Relaxed structures: Fm-3m Ag(111) on I-4 Ti3Ge(110)

5 cells of Ag(111) on 1 of Ti3Ge(110), with [1-21] along [001]; the film is strained by +2.6% and −0.2% in the plane and −0.7% along its normal. The learned potential PET-MAD placed the film on the substrate, for up to three pairs of terminations. DFT then relaxed up to 6 Å on each side of the interface, with the rest of the substrate held and the rest of the film rigid, and the same atoms of each slab alone.

The interface (25 Ag, 8 Ge and 24 Ti atoms), relaxed in r2SCAN+rVV10:
57
Lattice="5.1291 0 0 2.5646 7.2015 0 0 0 38.4" pbc="T T F"
Ti 5.198 3.872 7.2
Ti 3.899 1.282 7.26
Ge 1.364 1.716 7.327
Ti 3.828 6.363 7.7
Ge 6.377 5.995 7.943
Ti 2.806 3.744 8.517
Ti 2.591 0.738 9.609
Ti 4.931 2.244 9.665
Ti 4.948 4.976 10.017
Ti 2.606 6.478 10.121
Ti 2.757 3.429 11.252
Ge 1.157 1.248 11.693
Ti 3.752 0.836 12.225
Ge 6.534 5.435 12.227
Ti 3.942 5.962 12.629
Ti 5.091 3.366 12.75
Ti 2.527 3.835 14.179
Ti 1.377 1.24 14.301
Ge 3.969 1.766 14.702
Ti 6.317 6.366 14.704
Ge 3.722 5.969 15.235
Ti 5.315 3.775 15.659
Ti 5.182 0.71 16.861
Ti 2.393 2.26 16.906
Ti 2.331 4.954 17.213
Ti 5.165 6.562 17.301
Ti 5.304 3.447 18.344
Ge 3.787 1.258 18.967
Ge 3.918 5.485 19.431
Ti 1.237 0.879 19.451
Ti 6.47 5.968 19.649
Ti 2.511 3.381 19.682
Ag 5.093 3.519 21.297
Ag 4.718 0.667 21.838
Ag 4.758 6.398 21.91
Ag 2.236 2.006 22.01
Ag 2.357 4.929 22.022
Ag 5.638 2.05 24.2
Ag 3.162 3.461 24.235
Ag 5.655 4.886 24.177
Ag 3.114 0.562 24.255
Ag 3.107 6.391 24.259
Ag 1.434 0.595 26.549
Ag 3.998 2.035 26.549
Ag 1.434 3.476 26.549
Ag 3.998 4.916 26.549
Ag 6.563 6.356 26.549
Ag 4.883 0.595 28.867
Ag 2.318 2.035 28.867
Ag 4.883 3.475 28.867
Ag 2.318 4.915 28.867
Ag 4.883 6.356 28.867
Ag 3.202 0.593 31.201
Ag 5.767 2.034 31.201
Ag 3.202 3.474 31.201
Ag 5.767 4.914 31.201
Ag 3.202 6.355 31.201

The slab of I-4 Ti3Ge(110) alone (8 Ge and 24 Ti atoms), relaxed in r2SCAN+rVV10:
32
Lattice="5.1291 0 0 2.5646 7.2015 0 0 0 25.6" pbc="T T F"
Ti 5.198 3.872 6.541
Ti 3.899 1.282 6.601
Ge 1.364 1.716 6.668
Ti 3.828 6.363 7.041
Ge 6.377 5.995 7.283
Ti 2.806 3.744 7.857
Ti 2.591 0.738 8.95
Ti 4.931 2.244 9.005
Ti 4.948 4.976 9.357
Ti 2.606 6.478 9.461
Ti 2.757 3.429 10.592
Ge 1.157 1.248 11.034
Ti 3.752 0.836 11.566
Ge 6.534 5.435 11.568
Ti 3.942 5.962 11.97
Ti 5.091 3.366 12.091
Ti 2.527 3.835 13.52
Ti 1.377 1.24 13.641
Ge 3.969 1.766 14.043
Ti 6.317 6.366 14.045
Ge 3.721 5.967 14.574
Ti 5.314 3.77 15.029
Ti 5.181 0.723 16.173
Ti 2.414 2.24 16.282
Ti 2.374 4.947 16.579
Ti 5.168 6.49 16.649
Ti 5.385 3.436 17.72
Ge 3.861 1.228 18.398
Ti 1.327 0.841 18.589
Ge 3.978 5.456 18.9
Ti 6.534 5.933 18.932
Ti 2.615 3.35 19.007

The strained slab of Fm-3m Ag(111) alone (25 Ag atoms), relaxed in r2SCAN+rVV10:
25
Lattice="5.1291 0 0 2.5646 7.2015 0 0 0 22.4" pbc="T T F"
Ag 4.794 0.576 6.548
Ag 2.229 2.016 6.548
Ag 4.794 3.457 6.548
Ag 2.229 4.897 6.548
Ag 4.794 6.337 6.548
Ag 3.111 0.575 8.882
Ag 5.676 2.016 8.882
Ag 3.111 3.456 8.882
Ag 5.676 4.896 8.882
Ag 3.111 6.336 8.882
Ag 1.428 0.574 11.199
Ag 3.993 2.014 11.199
Ag 1.428 3.454 11.199
Ag 3.993 4.895 11.199
Ag 6.557 6.335 11.199
Ag 4.877 0.573 13.518
Ag 2.313 2.014 13.518
Ag 4.877 3.454 13.518
Ag 2.313 4.894 13.518
Ag 4.877 6.335 13.518
Ag 3.197 0.572 15.852
Ag 5.761 2.013 15.852
Ag 3.197 3.453 15.852
Ag 5.761 4.893 15.852
Ag 3.197 6.333 15.852
